Relaxed point defects in SnMg7Te8 (F-43m)

Each is one defect in a periodic cell, named by the atoms that it adds and removes. Nearby atoms may have rearranged, and its site needn't be the most stable one. Unless it was free, the lattice is the bulk crystal's, which may come from another functional.

One interstitial H atom (HMg28Sn4Te32, charge +1), loosely relaxed in r2SCAN:
65
Lattice="0 13.1109 0 -13.1109 0 0 0 0 13.1109" pbc="T T T"
Mg -10.011 9.905 0.047
Sn -0.215 0.18 0.099
Mg -3.365 9.774 0.053
Te -8.042 5.009 1.491
Te -4.901 1.581 1.586
Te -1.655 4.834 1.616
Te -8.194 11.391 1.629
Te -11.177 1.682 1.658
Te -11.553 8.167 1.652
Te -1.755 11.245 1.777
Te -4.762 8.221 1.925
Mg -0.012 3.118 3.11
Mg -9.659 6.7 3.091
Mg -6.47 3.311 3.169
Mg -3.269 13.081 3.249
Mg -6.579 9.808 3.329
Mg -9.755 13.033 3.296
H -10.141 3.58 3.418
Mg -3.214 6.436 3.363
Mg -0.012 9.771 3.356
Te -11.044 4.588 4.48
Te -8.131 1.688 4.784
Te -4.784 11.345 4.814
Te -1.621 1.629 4.867
Te -4.949 4.899 4.936
Te -11.496 11.472 4.906
Te -8.248 8.214 4.97
Te -1.697 8.183 5.025
Sn -12.963 6.427 6.44
Mg -3.247 3.294 6.488
Mg -0.038 13.087 6.539
Mg -9.713 3.151 6.589
Mg -6.604 6.539 6.564
Mg -9.977 9.797 6.581
Mg -3.358 9.799 6.649
Sn -6.591 12.983 6.623
Te -11.519 1.659 8.137
Te -4.843 1.764 8.198
Te -8.273 4.928 8.197
Te -1.712 5.006 8.184
Te -5.052 8.2 8.244
Te -1.709 11.476 8.18
Te -11.668 8.26 8.289
Te -8.566 11.309 8.412
Mg -0.029 3.32 9.738
Mg -6.625 3.243 9.772
Mg -10.014 6.501 9.79
Mg -3.365 6.596 9.832
Mg -3.417 13.043 9.778
Mg -9.998 0.044 9.901
Mg -6.751 9.802 9.884
Mg -0.198 9.891 9.935
Te -1.846 1.764 11.148
Te -4.851 4.742 11.32
Te -8.634 8.315 11.341
Te -8.202 1.602 11.431
Te -11.545 4.863 11.474
Te -1.736 8.153 11.521
Te -4.995 11.386 11.47
Te -11.644 11.528 11.524
Sn -6.417 6.811 12.886
Mg -9.728 3.339 13.026
Mg -3.292 3.214 13.051
Mg -0.052 6.514 13.107
Mg -6.591 13.064 13.096

One interstitial H atom (HMg28Sn4Te32, charge -1), relaxed in r2SCAN:
65
Lattice="0 13.1109 0 -13.1109 0 0 0 0 13.1109" pbc="T T T"
Mg -6.59 0.013 0.024
Mg -9.894 3.301 0.01
Mg -0.025 6.566 0.031
Mg -9.766 9.749 0.02
Mg -3.303 9.904 0.013
Sn -6.226 6.303 0.329
Te -4.901 1.65 1.587
Te -1.668 4.887 1.596
Te -8.496 4.939 1.748
Te -11.538 8.248 1.662
Te -8.276 11.533 1.663
Te -1.748 11.469 1.744
Te -11.42 1.816 1.828
Te -4.91 8.562 1.824
H -5.155 5.18 1.885
Mg -6.264 3.745 2.954
Mg -3.745 6.277 2.971
Mg -9.828 0.093 3.348
Mg -3.318 0.079 3.293
Mg -0.082 3.343 3.327
Mg -0.1 9.829 3.317
Mg -9.944 6.661 3.351
Mg -6.681 9.977 3.379
Te -8.196 1.997 4.572
Te -1.997 8.212 4.572
Te -11.478 4.893 4.907
Te -11.48 11.461 4.937
Te -4.878 11.51 4.906
Te -1.651 1.649 4.961
Te -8.239 8.234 4.981
Te -4.941 4.937 5.136
Sn -6.721 0.131 6.522
Mg -9.781 3.28 6.472
Sn -0.084 6.763 6.504
Mg -3.293 9.785 6.471
Mg -3.259 3.279 6.613
Mg -9.868 9.846 6.649
Mg -13.109 13.096 6.573
Mg -6.605 6.6 6.653
Te -11.405 1.62 8.153
Te -8.236 4.895 8.225
Te -4.906 8.226 8.222
Te -1.628 11.389 8.159
Te -4.814 1.665 8.275
Te -1.643 4.858 8.258
Te -11.297 8.246 8.427
Te -8.267 11.288 8.401
Mg -6.594 3.224 9.796
Mg -13.037 3.268 9.788
Mg -3.264 6.56 9.805
Mg -3.275 13.017 9.798
Mg -9.823 13.079 9.846
Mg -0.016 9.777 9.855
Mg -9.741 6.538 9.977
Mg -6.561 9.74 9.96
Te -4.744 4.697 11.223
Te -1.702 1.689 11.274
Te -11.318 11.268 11.356
Te -8.242 1.653 11.497
Te -11.514 4.919 11.489
Te -1.69 8.2 11.514
Te -4.942 11.5 11.488
Te -8.125 8.123 11.588
Mg -3.246 3.231 13.049
Sn -13.028 0.014 13.089

One interstitial H atom (HMg28Sn4Te32, atomic moments summing to 0.6 μB), relaxed in r2SCAN:
65
Lattice="0 13.1109 0 -13.1109 0 0 0 0 13.1109" pbc="T T T"
Mg -6.592 0.004 0.026
Mg -9.891 3.285 0.01
Mg -0.025 6.556 0.022
Mg -9.78 9.747 0.007
Sn -6.192 6.322 0.421
Te -4.891 1.637 1.578
Te -1.656 4.862 1.579
Te -11.537 8.231 1.647
Te -8.268 11.511 1.652
Te -1.738 11.475 1.72
Te -8.435 4.906 1.761
H -5.145 5.211 1.841
Te -11.404 1.812 1.857
Te -4.807 8.546 1.876
Mg -6.233 3.69 2.982
Mg -3.681 6.233 2.999
Mg -9.834 0.046 3.338
Mg -3.315 0.07 3.293
Mg -0.098 3.331 3.343
Mg -9.943 6.655 3.336
Mg -0.097 9.815 3.292
Mg -6.69 9.95 3.359
Te -8.223 1.974 4.59
Te -1.975 8.174 4.59
Te -11.529 4.939 4.924
Te -11.499 11.446 4.918
Te -4.907 11.497 4.898
Te -1.664 1.635 4.973
Te -8.226 8.208 4.961
Te -4.93 4.916 5.132
Sn -6.677 0.176 6.517
Mg -9.816 3.306 6.483
Mg -3.309 9.771 6.48
Mg -3.25 3.269 6.629
Mg -6.602 6.586 6.647
Sn -0.08 6.809 6.555
Mg -9.85 9.854 6.583
Mg 0 13.083 6.567
Te -11.42 1.624 8.137
Te -1.633 11.373 8.143
Te -8.24 4.895 8.218
Te -4.931 8.225 8.219
Te -4.836 1.694 8.333
Te -1.651 4.891 8.271
Te -8.254 11.362 8.313
Te -11.238 8.293 8.432
Mg -6.642 3.246 9.835
Mg -13.026 3.278 9.776
Mg -3.286 6.59 9.823
Mg -3.288 12.976 9.788
Mg -9.835 13.103 9.829
Mg -6.594 9.751 9.934
Mg -0.007 9.794 9.853
Mg -9.738 6.522 9.981
Te -1.736 1.702 11.217
Te -4.826 4.772 11.304
Te -11.337 11.313 11.371
Te -8.25 1.636 11.509
Te -11.504 4.91 11.494
Te -1.676 8.202 11.506
Te -4.966 11.482 11.481
Te -8.119 8.104 11.593
Mg -3.25 3.224 13.035
Sn -13.051 0.071 13.084
Mg -3.284 9.913 13.088
